Relaxed structures: R32 Ni3Se2(10-11) on F-43m TiPtSn(110)

3 cells of Ni3Se2(10-11) on 2 of TiPtSn(110), with [1-10-1] along [1-10]; the film is strained by +4.3% and −1.8% in the plane and −0.9% along its normal. The learned potential PET-MAD placed the film on the substrate, for up to three pairs of terminations. DFT then relaxed up to 6 Å on each side of the interface, with the rest of the substrate held and the rest of the film rigid, and the same atoms of each slab alone.

The interface (27 Ni, 22 Pt, 18 Se, 22 Sn and 22 Ti atoms), relaxed in r2SCAN+rVV10:
111
Lattice="4.3688 0 0 0 12.357 0 0 0 48" pbc="T T F"
Sn 0.004 2.91 6.674
Sn 0.004 9.088 6.674
Pt 2.188 4.555 7.032
Ti 0.003 6.031 7.03
Pt 2.188 10.733 7.032
Ti 0.003 12.209 7.03
Ti 2.186 3.078 9.028
Ti 2.186 9.257 9.028
Sn 2.184 0.023 9.105
Pt 4.367 1.533 9.07
Sn 2.184 6.202 9.105
Pt 4.367 7.712 9.07
Sn 0 3.086 11.241
Pt 2.183 4.632 11.248
Sn 0 9.265 11.241
Pt 2.183 10.81 11.248
Ti 0.001 6.177 11.262
Ti 0.001 12.355 11.262
Sn 2.184 0 13.422
Pt 0 1.545 13.422
Ti 2.184 3.089 13.422
Sn 2.184 6.178 13.422
Pt 0 7.723 13.422
Ti 2.184 9.268 13.422
Ti 0 0 15.607
Sn 0 3.089 15.607
Pt 2.184 4.634 15.607
Ti 0 6.178 15.607
Sn 0 9.268 15.607
Pt 2.184 10.812 15.607
Sn 2.184 0 17.791
Pt 0 1.545 17.791
Ti 2.184 3.089 17.791
Sn 2.184 6.178 17.791
Pt 0 7.723 17.791
Ti 2.184 9.268 17.791
Ti 0 0 19.976
Sn 0 3.089 19.976
Pt 2.184 4.634 19.976
Ti 0 6.178 19.976
Sn 0 9.268 19.976
Pt 2.184 10.812 19.976
Sn 2.184 0 22.16
Pt 0 1.545 22.16
Ti 2.184 3.089 22.16
Sn 2.184 6.178 22.16
Pt 0 7.723 22.16
Ti 2.184 9.268 22.16
Sn 4.358 3.072 24.345
Pt 2.173 4.617 24.312
Ti 4.354 6.171 24.315
Sn 4.364 9.29 24.329
Pt 2.182 10.83 24.36
Ti 0.002 12.353 24.36
Sn 2.148 6.234 26.415
Pt 0.018 1.508 26.533
Ti 2.164 3.067 26.494
Pt 4.336 7.742 26.487
Ti 2.159 9.292 26.549
Sn 2.211 12.342 26.583
Pt 2.108 4.667 28.5
Sn 4.29 3.168 28.586
Ti 4.283 6.124 28.633
Pt 2.249 10.787 28.696
Sn 4.316 9.065 28.822
Ti 0.117 0.089 28.912
Se 1.859 1.528 30.639
Se 1.959 5.996 30.703
Ni 4.114 7.136 30.733
Ni 4.049 2.296 30.877
Ni 3.821 11.017 30.905
Se 1.65 9.99 31.067
Ni 1.832 3.716 31.622
Ni 1.836 7.925 32.011
Ni 1.673 12.047 31.955
Se 4.04 3.742 32.785
Ni 2.789 1.722 32.931
Ni 2.915 5.795 32.857
Se 4.013 7.915 33.021
Ni 2.865 9.97 33.049
Se 3.923 12.059 33.043
Se 1.74 5.765 34.945
Se 1.676 1.687 34.98
Ni 3.885 2.747 34.993
Ni 3.91 6.784 35.045
Se 1.671 9.901 35.026
Ni 3.902 10.942 35.082
Ni 1.728 3.718 36.073
Ni 1.728 7.837 36.073
Ni 1.728 11.956 36.073
Ni 2.806 1.667 37.099
Se 3.942 3.757 37.104
Ni 2.806 5.786 37.099
Se 3.942 7.876 37.104
Ni 2.806 9.905 37.099
Se 3.942 11.995 37.104
Se 1.651 1.559 39.117
Ni 3.898 2.693 39.149
Se 1.651 5.678 39.117
Ni 3.898 6.812 39.149
Se 1.651 9.797 39.117
Ni 3.898 10.931 39.149
Ni 1.702 3.585 40.237
Ni 1.702 7.704 40.237
Ni 1.702 11.823 40.237
Ni 2.918 1.463 41.041
Ni 2.918 5.582 41.041
Ni 2.918 9.701 41.041
Se 3.886 3.54 41.352
Se 3.886 7.659 41.352
Se 3.886 11.778 41.352

The strained slab of R32 Ni3Se2(10-11) alone (27 Ni and 18 Se atoms), relaxed in r2SCAN+rVV10:
45
Lattice="4.3688 0 0 0 12.357 0 0 0 24" pbc="T T F"
Se 1.877 1.732 6.711
Se 1.877 5.851 6.711
Se 1.877 9.97 6.711
Ni 4.074 2.627 7.005
Ni 4.074 6.747 7.005
Ni 4.074 10.866 7.005
Ni 1.822 3.773 7.847
Ni 1.822 7.892 7.847
Ni 1.822 12.011 7.847
Ni 2.829 1.716 8.917
Se 4.004 3.822 8.936
Ni 2.829 5.835 8.917
Se 4.004 7.941 8.936
Ni 2.829 9.954 8.917
Se 4.004 12.06 8.936
Se 1.695 1.67 10.94
Se 1.695 5.789 10.94
Se 1.695 9.908 10.94
Ni 3.897 2.706 10.988
Ni 3.897 6.825 10.988
Ni 3.897 10.944 10.988
Ni 1.729 3.723 12.025
Ni 1.729 7.842 12.025
Ni 1.729 11.961 12.025
Ni 2.806 1.672 13.051
Se 3.942 3.762 13.056
Ni 2.806 5.791 13.051
Se 3.942 7.881 13.056
Ni 2.806 9.91 13.051
Se 3.942 12 13.056
Se 1.651 1.564 15.069
Ni 3.898 2.698 15.101
Se 1.651 5.683 15.069
Ni 3.898 6.817 15.101
Se 1.651 9.802 15.069
Ni 3.898 10.936 15.101
Ni 1.702 3.59 16.189
Ni 1.702 7.709 16.189
Ni 1.702 11.828 16.189
Ni 2.918 1.468 16.993
Ni 2.918 5.587 16.993
Ni 2.918 9.706 16.993
Se 3.886 3.545 17.304
Se 3.886 7.664 17.304
Se 3.886 11.783 17.304
